Relaxed structures from a DFT study of O on C's site at the Si core of the basal 90° Shockley partial in SiC (P63mc)

They can include metastable forms and reference structures, such as a clean host or a free molecule. Learned potentials proposed many of the starting structures, and made any amorphous part.

The defect in the dipole's cell (C447OSi448), relaxed in r2SCAN:
896
Lattice="19.5527 -20.1928 -1.5565 17.7566 20.1928 1.5522 0 0 12.3107" pbc="T T T"
Si 8.977 -2.386 -0.185
C 8.893 -5.505 -0.063
C 17.58 -17.968 -0.014
Si 19.371 -17.342 -0.009
C 19.454 -15.449 -0.011
Si 15.935 -14.802 -0.012
Si 21.243 -14.821 -0.012
C 15.968 -12.911 -0.012
C 21.284 -12.918 -0.014
Si 14.204 -12.281 -0.012
Si 19.511 -12.287 -0.012
Si 24.854 -12.302 -0.021
C 14.204 -10.407 -0.013
C 19.521 -10.395 -0.012
C 24.87 -10.388 -0.016
Si 12.429 -9.795 -0.014
Si 17.742 -9.767 -0.011
Si 28.436 -9.758 -0.016
Si 23.087 -9.747 -0.013
C 12.413 -7.92 -0.019
C 17.721 -7.874 -0.011
C 23.083 -7.836 -0.011
C 28.453 -7.824 -0.008
Si 8.886 -7.354 -0.035
Si 14.172 -7.286 -0.012
Si 19.49 -7.239 -0.01
Si 24.865 -7.179 -0.01
Si 30.255 -7.234 -0.007
C 14.13 -5.408 -0.009
C 19.435 -5.349 -0.008
C 24.841 -5.269 -0.01
C 30.303 -5.322 -0.002
Si 10.647 -4.888 -0.02
Si 5.416 -4.811 -0.021
Si 15.874 -4.75 -0.006
Si 21.199 -4.7 -0.009
Si 32.127 -4.707 0
Si 26.626 -4.564 0.024
C 10.655 -3.057 -0.01
C 5.497 -2.925 -0.019
C 15.771 -2.858 0.001
C 21.075 -2.806 -0.009
C 32.239 -2.801 0.007
Si 13.987 -2.255 0.003
Si 3.799 -2.236 0.01
Si 19.258 -2.195 -0.005
Si 30.479 -2.155 -0.013
Si 24.618 -2.098 0.017
C 13.78 -0.367 0.027
C 19.042 -0.31 -0.001
C 36.021 -0.306 -0.005
C 26.499 -2.646 0.101
C 4.059 -0.343 0.071
Si 5.935 0.246 0.122
Si 11.988 0.228 0.071
Si 27.125 0.562 0.361
Si 9.406 0.205 1.201
C 8.076 -3.027 1.362
Si 25.049 0.549 1.409
C 8.965 2.097 1.413
C 20.233 -17.979 1.533
C 22.119 -15.463 1.529
C 16.804 -15.437 1.527
Si 18.582 -14.809 1.527
Si 23.92 -14.846 1.521
C 13.324 -12.891 1.527
C 18.622 -12.914 1.526
C 23.955 -12.933 1.52
Si 16.855 -12.285 1.526
Si 22.179 -12.291 1.525
C 11.549 -10.416 1.526
C 16.86 -10.401 1.526
C 22.193 -10.389 1.526
C 27.542 -10.403 1.522
Si 9.774 -9.81 1.523
Si 15.084 -9.781 1.527
Si 20.409 -9.759 1.527
Si 25.762 -9.746 1.524
C 9.767 -7.945 1.511
C 15.063 -7.897 1.525
C 20.394 -7.86 1.529
C 25.767 -7.823 1.528
Si 11.531 -7.328 1.525
Si 16.824 -7.258 1.529
Si 22.17 -7.219 1.528
Si 27.551 -7.177 1.532
C 6.262 -5.455 1.515
C 11.511 -5.466 1.529
C 16.772 -5.373 1.532
C 22.121 -5.325 1.53
C 27.561 -5.255 1.538
Si 8.034 -4.877 1.457
Si 13.243 -4.789 1.529
Si 18.525 -4.725 1.532
Si 23.894 -4.661 1.53
Si 29.388 -4.672 1.529
C 2.9 -2.87 1.542
C 13.167 -2.898 1.541
C 18.406 -2.832 1.535
C 23.752 -2.77 1.542
C 29.458 -2.779 1.473
Si 6.379 -2.356 1.525
Si 11.397 -2.312 1.525
Si 16.605 -2.217 1.542
Si 21.922 -2.169 1.538
Si 33.161 -2.179 1.542
C 21.667 -0.287 1.538
C 33.372 -0.287 1.504
Si 19.876 0.331 1.544
Si 35.171 0.335 1.526
Si 29.916 0.37 1.509
C 19.71 2.224 1.544
C 30.078 2.266 1.547
Si 5.182 2.8 1.544
Si 10.749 2.757 1.515
Si 16.147 2.821 1.546
Si 21.453 2.871 1.543
Si 31.851 2.881 1.54
C 5.248 4.702 1.535
C 10.685 4.661 1.53
C 16.063 4.712 1.542
C 21.387 4.756 1.547
C 31.917 4.769 1.541
Si 7.056 5.312 1.508
Si 12.467 5.314 1.539
Si 17.833 5.356 1.543
Si 28.42 5.451 1.547
C 7.078 7.235 1.526
C 12.443 7.226 1.54
C 17.797 7.251 1.543
C 23.114 7.291 1.549
C 28.424 7.317 1.542
Si 10.655 7.853 1.538
Si 16.013 7.867 1.543
Si 21.339 7.891 1.545
Si 26.649 7.914 1.548
C 10.661 9.772 1.542
C 16.011 9.762 1.544
C 21.33 9.769 1.542
C 26.645 9.775 1.538
Si 14.235 10.396 1.544
Si 19.561 10.397 1.543
Si 24.869 10.384 1.54
C 14.262 12.303 1.548
C 19.577 12.288 1.544
C 24.869 12.251 1.535
Si 16.051 12.925 1.547
Si 21.353 12.9 1.542
C 21.397 14.782 1.543
Si 17.907 15.449 1.55
Si 27.64 -2.083 1.567
C 11.154 -0.422 1.592
C 1.351 -0.316 1.552
C 16.383 -0.331 1.559
Si 3.158 0.305 1.568
Si 14.564 0.284 1.583
C 3.354 2.197 1.551
C 14.375 2.177 1.55
C 24.89 2.403 1.551
Si 26.645 2.999 1.602
C 26.655 4.853 1.576
Si 23.137 5.414 1.554
C 16.112 14.82 1.551
C 18.024 17.345 1.556
Si 16.28 17.992 1.556
C 28.143 -0.24 1.71
C 6.748 -0.52 1.758
C 8.28 -0.526 2.472
Si 8.812 -2.357 2.906
Si 8.886 -7.341 3.045
C 8.882 -5.48 3.02
Si 10.621 -4.833 3.049
Si 24.673 -2.111 3.042
C 30.817 -0.261 3.006
C 24.392 -0.229 3.005
Si 32.562 0.355 3.05
Si 7.941 2.721 2.971
C 7.953 4.645 3.026
C 17.573 -17.967 3.065
Si 19.366 -17.341 3.069
C 19.451 -15.448 3.067
Si 15.945 -14.787 3.067
Si 21.24 -14.82 3.066
C 15.975 -12.903 3.067
C 21.282 -12.918 3.064
Si 14.206 -12.284 3.068
Si 19.51 -12.287 3.066
Si 24.855 -12.306 3.057
C 14.206 -10.41 3.066
C 19.521 -10.395 3.066
C 24.869 -10.393 3.063
Si 12.432 -9.8 3.064
Si 17.741 -9.769 3.067
Si 23.086 -9.75 3.065
Si 28.435 -9.756 3.063
C 12.419 -7.93 3.059
C 17.72 -7.876 3.067
C 23.079 -7.839 3.067
C 28.446 -7.825 3.072
Si 14.174 -7.287 3.063
Si 19.49 -7.241 3.068
Si 24.861 -7.19 3.067
Si 30.241 -7.209 3.076
C 14.133 -5.41 3.064
C 19.434 -5.352 3.07
C 24.834 -5.28 3.067
C 30.272 -5.29 3.082
Si 5.417 -4.817 3.064
Si 15.873 -4.748 3.071
Si 21.198 -4.704 3.07
Si 32.101 -4.704 3.074
Si 26.624 -4.609 3.073
C 5.504 -2.939 3.072
C 10.577 -2.938 3.056
C 15.766 -2.855 3.078
C 21.068 -2.813 3.074
C 32.196 -2.81 3.074
C 26.575 -2.681 3.072
Si 3.795 -2.246 3.08
Si 13.977 -2.249 3.085
Si 19.254 -2.198 3.076
Si 30.423 -2.119 3.056
C 13.693 -0.367 3.14
C 3.978 -0.347 3.11
C 19.031 -0.314 3.076
C 36.009 -0.303 3.077
Si 5.77 0.243 3.146
Si 0.51 0.323 3.094
Si 17.236 0.311 3.087
Si 22.537 0.365 3.052
C 6.069 2.134 3.067
C 11.658 2.12 3.086
C 17.06 2.205 3.083
C 32.706 2.247 3.075
C 22.341 2.253 3.083
C 27.516 2.373 3.145
Si 2.488 2.833 3.092
Si 13.448 2.781 3.09
Si 18.814 2.845 3.08
Si 24.057 2.938 3.103
Si 34.482 2.867 3.076
Si 29.269 2.983 3.087
C 13.373 4.681 3.08
C 18.734 4.733 3.081
C 24.021 4.809 3.103
C 29.296 4.838 3.08
Si 9.757 5.28 3.065
Si 15.154 5.334 3.082
Si 20.493 5.377 3.083
Si 25.775 5.448 3.109
Si 31.066 5.426 3.08
C 9.758 7.21 3.075
C 15.122 7.237 3.082
C 20.46 7.266 3.083
C 25.766 7.314 3.092
Si 7.978 7.867 3.069
Si 13.334 7.856 3.082
Si 18.682 7.879 3.082
Si 23.992 7.907 3.087
Si 29.309 7.912 3.082
C 13.337 9.762 3.084
C 18.675 9.766 3.082
C 23.985 9.773 3.08
Si 11.56 10.411 3.085
Si 16.903 10.397 3.083
Si 22.214 10.392 3.081
C 11.583 12.331 3.092
C 16.927 12.295 3.085
C 22.221 12.272 3.08
Si 13.382 12.94 3.089
Si 18.708 12.917 3.084
Si 23.995 12.869 3.073
C 13.437 14.839 3.094
C 18.765 14.807 3.087
Si 20.549 15.428 3.085
Si 15.245 15.461 3.092
C 15.361 17.359 3.096
Si 18.925 17.98 3.096
Si 11.817 0.219 3.187
Si 27.862 0.558 3.429
Si 8.341 0.214 4.293
C 8.062 -3.007 4.496
Si 29.96 0.526 4.469
C 8.794 2.083 4.503
C 20.231 -17.977 4.607
Si 22.038 -17.356 4.61
C 22.118 -15.461 4.603
C 16.802 -15.439 4.606
Si 18.581 -14.811 4.607
Si 23.919 -14.845 4.596
C 13.321 -12.898 4.607
C 18.622 -12.914 4.606
C 23.954 -12.933 4.597
Si 16.855 -12.285 4.607
Si 22.178 -12.291 4.602
C 11.55 -10.416 4.603
C 16.86 -10.401 4.607
C 22.193 -10.39 4.604
C 27.541 -10.405 4.599
Si 9.775 -9.811 4.598
Si 15.084 -9.779 4.605
Si 20.41 -9.759 4.605
Si 25.762 -9.747 4.603
C 9.768 -7.947 4.584
C 15.063 -7.895 4.604
C 20.395 -7.858 4.607
C 25.764 -7.823 4.607
Si 11.53 -7.326 4.589
Si 16.824 -7.258 4.606
Si 22.171 -7.217 4.607
Si 27.547 -7.173 4.612
C 6.263 -5.462 4.597
C 11.509 -5.461 4.582
C 16.771 -5.373 4.609
C 22.126 -5.32 4.608
C 27.539 -5.241 4.624
Si 8.026 -4.868 4.556
Si 13.249 -4.8 4.603
Si 18.524 -4.726 4.61
Si 23.904 -4.66 4.607
Si 29.342 -4.609 4.608
C 2.904 -2.864 4.62
C 13.181 -2.92 4.613
C 18.402 -2.834 4.613
C 23.805 -2.759 4.6
C 29.343 -2.638 4.604
Si 11.416 -2.365 4.626
Si 6.383 -2.297 4.608
Si 16.605 -2.218 4.617
Si 21.941 -2.168 4.603
Si 33.137 -2.179 4.608
C 1.367 -0.316 4.641
C 16.395 -0.332 4.624
C 21.679 -0.289 4.581
C 33.361 -0.287 4.607
Si 14.588 0.286 4.641
Si 19.879 0.33 4.603
Si 35.162 0.336 4.617
Si 25.105 0.392 4.601
C 3.369 2.192 4.634
C 14.39 2.18 4.623
C 19.709 2.223 4.617
C 24.947 2.291 4.632
C 30.134 2.376 4.62
Si 10.68 2.685 4.599
Si 5.202 2.786 4.627
Si 16.153 2.824 4.621
Si 21.451 2.869 4.618
Si 31.885 2.927 4.617
C 10.652 4.62 4.61
C 5.255 4.691 4.615
C 16.067 4.714 4.62
C 21.385 4.755 4.621
C 26.657 4.832 4.649
C 31.937 4.8 4.618
Si 7.063 5.298 4.588
Si 12.45 5.295 4.616
Si 17.835 5.357 4.62
Si 23.133 5.422 4.628
Si 28.422 5.437 4.631
C 7.08 7.227 4.604
C 12.435 7.215 4.618
C 17.798 7.252 4.621
C 23.111 7.295 4.624
C 28.425 7.308 4.623
Si 10.652 7.854 4.615
Si 16.014 7.868 4.62
Si 21.337 7.893 4.622
Si 26.651 7.912 4.627
C 10.659 9.772 4.619
C 16.011 9.763 4.621
C 21.329 9.77 4.62
C 26.645 9.773 4.616
Si 14.235 10.399 4.622
Si 19.56 10.397 4.621
Si 24.871 10.385 4.617
C 14.262 12.305 4.626
C 19.577 12.287 4.622
C 24.871 12.256 4.612
Si 16.051 12.926 4.625
Si 21.353 12.899 4.62
C 16.112 14.82 4.629
C 21.397 14.78 4.621
Si 17.907 15.45 4.628
C 18.021 17.348 4.635
Si 16.274 17.993 4.634
Si 27.37 -2.06 4.674
C 6.596 -0.401 4.687
Si 3.185 0.301 4.667
Si 26.66 2.97 4.676
C 11.023 -0.535 4.836
C 26.883 -0.23 4.796
C 9.483 -0.554 5.513
Si 8.977 -2.386 5.971
C 17.578 -17.967 6.142
Si 19.37 -17.342 6.146
C 19.454 -15.449 6.145
Si 15.934 -14.802 6.145
Si 21.242 -14.821 6.144
C 15.968 -12.911 6.144
C 21.284 -12.918 6.142
Si 14.203 -12.282 6.144
Si 19.511 -12.288 6.144
Si 24.853 -12.304 6.136
C 14.204 -10.408 6.143
C 19.522 -10.395 6.144
C 24.868 -10.392 6.142
Si 12.429 -9.795 6.141
Si 17.742 -9.767 6.145
Si 28.435 -9.757 6.14
Si 23.085 -9.75 6.143
C 12.413 -7.921 6.136
C 17.721 -7.875 6.145
C 23.079 -7.839 6.146
C 28.447 -7.826 6.147
Si 8.886 -7.354 6.12
Si 14.172 -7.286 6.143
Si 19.49 -7.24 6.146
Si 24.86 -7.189 6.148
Si 30.241 -7.209 6.137
C 8.893 -5.505 6.092
C 14.13 -5.409 6.146
C 19.435 -5.35 6.148
C 30.27 -5.29 6.136
Si 10.647 -4.888 6.136
Si 5.416 -4.811 6.134
Si 15.874 -4.75 6.149
Si 21.2 -4.702 6.147
Si 32.095 -4.696 6.142
C 10.655 -3.057 6.146
C 5.498 -2.925 6.136
C 21.073 -2.808 6.141
C 32.177 -2.791 6.141
Si 19.256 -2.197 6.148
Si 30.386 -2.114 6.135
C 24.221 -0.254 6.105
C 36.017 -0.305 6.149
C 30.638 -0.227 6.086
Si 22.476 0.355 6.129
Si 32.494 0.366 6.126
C 11.684 2.121 6.142
Si 7.952 2.725 6.09
C 7.956 4.648 6.125
Si 9.757 5.283 6.144
Si 7.978 7.867 6.146
C 24.832 -5.278 6.154
Si 26.621 -4.608 6.188
C 15.77 -2.859 6.156
Si 13.986 -2.256 6.159
Si 3.8 -2.236 6.165
Si 24.634 -2.108 6.171
C 13.779 -0.367 6.183
C 4.06 -0.343 6.226
C 19.041 -0.311 6.151
Si 11.988 0.228 6.226
Si 0.505 0.324 6.166
Si 17.23 0.311 6.165
C 6.099 2.143 6.183
C 17.058 2.204 6.162
C 32.694 2.249 6.156
C 22.334 2.252 6.151
C 27.504 2.352 6.229
Si 13.46 2.793 6.153
Si 18.814 2.842 6.158
Si 24.054 2.94 6.154
Si 29.261 2.931 6.18
Si 34.478 2.864 6.158
C 13.378 4.688 6.156
C 18.733 4.731 6.159
C 24.02 4.809 6.158
C 29.29 4.807 6.171
Si 15.156 5.337 6.157
Si 20.493 5.376 6.16
Si 25.777 5.443 6.181
Si 31.059 5.415 6.161
C 9.758 7.211 6.152
C 15.123 7.239 6.158
C 20.46 7.265 6.16
C 25.767 7.31 6.167
Si 13.334 7.856 6.156
Si 18.682 7.878 6.16
Si 23.992 7.906 6.162
Si 29.309 7.913 6.16
C 13.336 9.762 6.158
C 18.675 9.765 6.16
C 23.985 9.773 6.157
Si 11.559 10.411 6.158
Si 16.903 10.396 6.16
Si 22.214 10.392 6.158
C 11.581 12.33 6.162
C 16.928 12.294 6.162
C 22.222 12.271 6.157
Si 13.378 12.943 6.163
Si 18.709 12.917 6.161
Si 23.996 12.866 6.152
C 13.43 14.842 6.167
C 18.766 14.808 6.163
Si 20.551 15.431 6.163
Si 15.239 15.462 6.165
C 15.346 17.361 6.168
Si 18.929 17.981 6.174
C 26.569 -2.68 6.251
Si 5.936 0.246 6.277
Si 27.156 0.536 6.532
Si 9.406 0.205 7.357
C 8.076 -3.027 7.518
Si 8.034 -4.877 7.612
Si 25.057 0.544 7.566
C 8.965 2.097 7.568
C 20.233 -17.979 7.688
C 22.12 -15.463 7.684
C 16.803 -15.439 7.683
Si 18.581 -14.81 7.682
Si 23.92 -14.846 7.677
C 13.324 -12.892 7.684
C 18.622 -12.914 7.682
C 23.955 -12.933 7.677
Si 16.854 -12.286 7.682
Si 22.179 -12.291 7.681
C 11.549 -10.415 7.681
C 16.86 -10.402 7.682
C 22.193 -10.39 7.683
C 27.542 -10.403 7.678
Si 9.774 -9.81 7.679
Si 15.084 -9.781 7.682
Si 20.409 -9.759 7.684
Si 25.762 -9.746 7.68
C 9.767 -7.945 7.666
C 15.063 -7.897 7.681
C 20.394 -7.86 7.685
C 25.767 -7.823 7.686
Si 11.531 -7.328 7.681
Si 16.824 -7.258 7.684
Si 22.17 -7.219 7.686
Si 27.551 -7.178 7.691
C 6.262 -5.455 7.671
C 11.511 -5.466 7.684
C 16.772 -5.373 7.687
C 22.12 -5.326 7.688
C 27.561 -5.256 7.708
Si 13.243 -4.789 7.685
Si 18.525 -4.725 7.687
Si 23.893 -4.661 7.692
Si 29.389 -4.673 7.692
C 2.9 -2.87 7.695
C 13.167 -2.898 7.697
C 18.406 -2.832 7.689
C 23.751 -2.77 7.685
C 29.463 -2.778 7.749
Si 6.379 -2.357 7.681
Si 11.397 -2.312 7.681
Si 16.605 -2.217 7.697
Si 21.923 -2.169 7.684
Si 33.165 -2.178 7.663
C 11.153 -0.422 7.747
C 1.351 -0.316 7.705
C 16.383 -0.331 7.713
C 21.67 -0.288 7.68
C 33.365 -0.286 7.657
Si 3.157 0.305 7.722
Si 14.564 0.284 7.738
Si 19.877 0.331 7.692
Si 35.167 0.336 7.679
Si 29.91 0.372 7.693
C 3.354 2.197 7.706
C 14.375 2.177 7.705
C 19.711 2.224 7.695
C 30.078 2.266 7.722
C 24.895 2.397 7.708
Si 5.182 2.8 7.699
Si 10.749 2.757 7.67
Si 16.146 2.821 7.7
Si 21.454 2.871 7.692
Si 31.851 2.882 7.702
C 5.248 4.702 7.691
C 10.685 4.66 7.686
C 16.063 4.712 7.697
C 21.387 4.756 7.698
C 26.657 4.848 7.728
C 31.917 4.769 7.7
Si 7.056 5.311 7.663
Si 12.467 5.314 7.694
Si 17.833 5.356 7.697
Si 23.138 5.413 7.702
Si 28.421 5.448 7.706
C 7.078 7.234 7.682
C 12.443 7.225 7.696
C 17.797 7.251 7.698
C 23.114 7.29 7.7
C 28.425 7.315 7.698
Si 10.654 7.853 7.692
Si 16.013 7.867 7.698
Si 21.339 7.891 7.698
Si 26.65 7.913 7.703
C 10.659 9.771 7.695
C 16.011 9.762 7.698
C 21.33 9.768 7.697
C 26.645 9.775 7.693
Si 14.235 10.396 7.697
Si 19.561 10.397 7.698
Si 24.87 10.384 7.695
C 14.263 12.302 7.698
C 19.578 12.287 7.699
C 24.869 12.251 7.69
Si 16.051 12.925 7.699
Si 21.354 12.899 7.697
C 16.112 14.819 7.7
C 21.398 14.781 7.698
Si 17.907 15.449 7.702
C 18.023 17.345 7.706
Si 16.278 17.993 7.701
Si 27.645 -2.084 7.802
Si 26.651 2.991 7.761
C 6.748 -0.521 7.913
C 28.142 -0.242 7.898
C 8.279 -0.526 8.627
Si 8.812 -2.357 9.061
Si 7.941 2.721 9.127
C 17.576 -17.969 9.221
Si 19.368 -17.341 9.224
C 19.451 -15.449 9.222
Si 15.943 -14.791 9.222
Si 21.24 -14.82 9.221
C 15.974 -12.905 9.222
C 21.282 -12.918 9.22
Si 14.206 -12.284 9.223
Si 19.51 -12.288 9.221
Si 24.856 -12.304 9.214
C 14.206 -10.41 9.222
C 19.521 -10.396 9.222
C 24.871 -10.389 9.221
Si 12.432 -9.799 9.219
Si 17.741 -9.769 9.222
Si 28.436 -9.758 9.219
Si 23.087 -9.748 9.222
C 12.419 -7.93 9.214
C 17.72 -7.876 9.223
C 23.083 -7.837 9.224
C 28.454 -7.824 9.228
Si 8.886 -7.341 9.2
Si 14.174 -7.287 9.218
Si 19.489 -7.24 9.224
Si 24.865 -7.182 9.225
Si 30.256 -7.235 9.22
C 8.882 -5.481 9.175
C 14.133 -5.409 9.219
C 19.433 -5.351 9.226
C 24.842 -5.275 9.231
C 30.306 -5.324 9.219
Si 5.416 -4.817 9.22
Si 10.621 -4.833 9.204
Si 15.873 -4.748 9.226
Si 21.197 -4.702 9.226
Si 32.136 -4.717 9.216
Si 26.625 -4.57 9.236
C 5.503 -2.939 9.228
C 10.577 -2.938 9.211
C 15.767 -2.854 9.233
C 21.07 -2.811 9.225
C 32.269 -2.821 9.205
C 26.506 -2.657 9.224
Si 3.794 -2.246 9.235
Si 13.978 -2.249 9.241
Si 19.255 -2.197 9.229
Si 30.536 -2.157 9.191
Si 24.654 -2.103 9.198
C 19.032 -0.313 9.227
C 30.814 -0.295 9.192
C 36.01 -0.304 9.228
C 24.363 -0.218 9.154
Si 0.512 0.322 9.247
Si 17.237 0.311 9.241
Si 32.564 0.348 9.214
Si 22.525 0.368 9.198
C 6.068 2.134 9.222
C 11.658 2.12 9.241
C 17.061 2.205 9.237
C 32.705 2.24 9.234
C 22.332 2.257 9.233
Si 2.489 2.833 9.248
Si 13.448 2.781 9.245
Si 18.815 2.845 9.233
Si 34.481 2.864 9.233
C 7.953 4.645 9.181
C 13.374 4.681 9.236
C 18.734 4.733 9.235
C 24.016 4.819 9.25
C 29.295 4.836 9.241
Si 9.757 5.28 9.22
Si 15.154 5.334 9.237
Si 20.494 5.378 9.237
Si 31.063 5.424 9.239
C 9.758 7.21 9.23
C 15.122 7.237 9.237
C 20.461 7.266 9.237
C 25.766 7.314 9.245
Si 7.978 7.867 9.224
Si 13.335 7.856 9.236
Si 18.682 7.879 9.237
Si 23.991 7.907 9.24
Si 29.309 7.912 9.238
C 13.337 9.762 9.237
C 18.675 9.766 9.237
C 23.984 9.773 9.235
Si 11.56 10.41 9.232
Si 16.903 10.397 9.237
Si 22.213 10.392 9.236
C 11.583 12.331 9.231
C 16.927 12.295 9.238
C 22.221 12.272 9.235
Si 13.382 12.939 9.233
Si 18.708 12.917 9.238
Si 23.995 12.869 9.229
C 13.438 14.838 9.229
C 18.765 14.807 9.24
Si 20.549 15.428 9.239
Si 15.246 15.461 9.236
C 15.364 17.36 9.234
Si 18.925 17.98 9.247
C 13.694 -0.367 9.295
C 3.977 -0.347 9.265
Si 5.769 0.243 9.301
Si 11.818 0.219 9.342
C 27.509 2.372 9.302
Si 24.043 2.953 9.251
Si 29.262 2.978 9.255
Si 25.774 5.448 9.261
Si 27.836 0.543 9.624
Si 8.341 0.214 10.448
Si 29.916 0.48 10.639
C 9.768 -7.947 10.739
Si 11.53 -7.326 10.744
C 11.509 -5.461 10.737
Si 8.025 -4.868 10.711
C 8.062 -3.007 10.651
O 30.023 -2.995 10.749
C 21.671 -0.284 10.736
C 8.794 2.083 10.658
Si 7.063 5.298 10.743
C 20.232 -17.978 10.762
Si 22.039 -17.356 10.766
C 22.119 -15.461 10.758
C 16.801 -15.441 10.761
Si 18.581 -14.812 10.762
Si 23.919 -14.844 10.752
C 13.321 -12.898 10.762
C 18.622 -12.915 10.761
C 23.954 -12.932 10.752
Si 16.854 -12.285 10.762
Si 22.178 -12.29 10.757
C 11.55 -10.415 10.758
C 16.859 -10.401 10.762
C 22.193 -10.389 10.76
C 27.543 -10.404 10.755
Si 9.774 -9.811 10.754
Si 15.084 -9.779 10.76
Si 20.41 -9.758 10.761
Si 25.769 -9.739 10.758
C 15.063 -7.895 10.759
C 20.395 -7.857 10.762
C 25.78 -7.804 10.763
Si 16.824 -7.258 10.762
Si 22.172 -7.215 10.762
Si 27.569 -7.155 10.767
C 6.262 -5.462 10.752
C 16.771 -5.372 10.764
C 22.125 -5.319 10.764
C 27.601 -5.17 10.779
Si 13.249 -4.8 10.759
Si 18.524 -4.725 10.765
Si 23.902 -4.652 10.763
Si 29.462 -4.719 10.762
C 2.902 -2.864 10.776
C 13.181 -2.92 10.768
C 18.405 -2.833 10.768
C 23.79 -2.752 10.756
Si 11.416 -2.365 10.781
Si 6.382 -2.297 10.764
Si 16.607 -2.217 10.772
Si 21.937 -2.164 10.759
Si 33.177 -2.185 10.764
Si 27.298 -1.894 10.83
C 6.596 -0.401 10.843
C 1.366 -0.316 10.796
C 16.397 -0.331 10.779
C 33.376 -0.294 10.761
Si 3.185 0.3 10.822
Si 14.59 0.286 10.796
Si 19.875 0.331 10.757
Si 35.171 0.334 10.772
Si 25.024 0.454 10.758
C 3.369 2.191 10.789
C 14.391 2.18 10.778
C 19.705 2.224 10.772
C 24.907 2.336 10.785
C 30.129 2.349 10.78
Si 10.68 2.685 10.754
Si 5.202 2.786 10.783
Si 16.155 2.824 10.776
Si 21.446 2.872 10.772
Si 31.876 2.916 10.774
Si 26.643 2.973 10.826
C 10.652 4.62 10.765
C 5.255 4.691 10.77
C 16.068 4.714 10.775
C 21.384 4.758 10.776
C 26.651 4.837 10.803
C 31.934 4.792 10.775
Si 12.45 5.295 10.771
Si 17.836 5.357 10.775
Si 23.131 5.426 10.782
Si 28.418 5.44 10.786
C 7.081 7.227 10.759
C 12.436 7.215 10.773
C 17.799 7.252 10.776
C 23.111 7.298 10.779
C 28.423 7.31 10.778
Si 10.653 7.853 10.769
Si 16.015 7.868 10.775
Si 21.337 7.894 10.777
Si 26.649 7.913 10.781
C 10.661 9.772 10.773
C 16.011 9.763 10.776
C 21.328 9.77 10.775
C 26.645 9.774 10.771
Si 14.236 10.398 10.775
Si 19.56 10.397 10.776
Si 24.87 10.385 10.772
C 14.262 12.305 10.776
C 19.576 12.287 10.777
C 24.87 12.256 10.767
Si 16.051 12.926 10.777
Si 21.352 12.899 10.775
C 16.112 14.821 10.778
C 21.396 14.78 10.776
Si 17.907 15.45 10.78
C 18.023 17.348 10.786
Si 16.277 17.993 10.78
C 11.023 -0.535 10.991
C 26.745 -0.107 10.953
C 9.483 -0.554 11.668
C 30.649 -0.272 12.218
Si 7.952 2.725 12.246
C 24.19 -0.241 12.27
Si 0.507 0.324 12.323
Si 17.231 0.311 12.322
Si 22.457 0.361 12.293
Si 32.508 0.355 12.277
C 6.099 2.143 12.338
C 11.685 2.121 12.297
C 17.058 2.204 12.318
C 32.696 2.241 12.309
C 22.322 2.257 12.311
Si 13.461 2.794 12.308
Si 18.815 2.843 12.315
Si 29.254 2.935 12.326
Si 34.479 2.861 12.312
Si 24.037 2.957 12.313
C 7.957 4.648 12.281
C 13.379 4.688 12.311
C 18.734 4.731 12.315
C 24.013 4.821 12.319
C 29.288 4.81 12.322
Si 9.758 5.284 12.3
Si 15.157 5.337 12.312
Si 20.494 5.376 12.316
Si 25.774 5.446 12.336
Si 31.057 5.415 12.314
C 9.759 7.212 12.307
C 15.124 7.238 12.313
C 20.461 7.266 12.316
C 25.766 7.313 12.323
Si 7.979 7.866 12.302
Si 13.336 7.855 12.311
Si 18.682 7.879 12.315
Si 23.991 7.906 12.319
Si 29.309 7.914 12.314
C 13.339 9.76 12.313
C 18.674 9.766 12.315
C 23.984 9.773 12.312
Si 11.563 10.405 12.314
Si 16.903 10.397 12.315
Si 22.213 10.392 12.314
C 11.588 12.321 12.318
C 16.926 12.296 12.317
C 22.221 12.272 12.313
Si 13.384 12.937 12.319
Si 18.707 12.918 12.316
Si 23.995 12.866 12.308
C 13.442 14.839 12.322
C 18.764 14.809 12.319
Si 20.549 15.431 12.318
Si 15.251 15.46 12.321
C 15.371 17.356 12.324
Si 18.927 17.981 12.33
C 27.493 2.372 12.385
